Relaxed surfaces of MgSr3As6O18I2 (P3)

Miller indices refer to the conventional cell with roughly a = 4.8 Å, c = 23.3 Å. A slab's termination, or an adsorbate's site, needn't be the most stable one. Unless it was free, the lattice is the bulk crystal's, which may come from another functional.

A (0001) slab (6 As, 2 I, 1 Mg, 18 O and 3 Sr atoms), relaxed in r2SCAN+rVV10 with the first 20 atoms held:
30
Lattice="4.8443 0 0 -2.4221 4.1953 0 0 0 35.393" pbc="T T F"
As 2.422 1.398 12.185
As 0 2.797 12.196
O 2.981 0.002 13.241
O 0.933 1.612 13.241
O 3.352 2.581 13.241
Sr 0 0 14.863
O 3.004 0 16.604
O 0.92 1.594 16.604
O -1.502 2.601 16.604
As 2.422 1.398 17.628
As 0 2.797 17.628
O 1.859 0 18.679
O -0.929 1.61 18.679
O 1.493 2.585 18.679
Sr 0 0 20.305
O 1.856 0 22.036
O -0.928 1.607 22.036
O 1.494 2.588 22.036
As 2.422 1.398 23.061
As 0 2.797 23.061
I 2.422 1.398 7.667
Sr 0 0 9.449
O -0.912 1.588 11.159
O 1.503 2.612 11.159
O -0.591 4.191 11.159
O 3.07 0 24.083
O 0.887 1.536 24.083
O -1.535 2.659 24.083
Mg 0 0 25.174
I 0 0 27.704
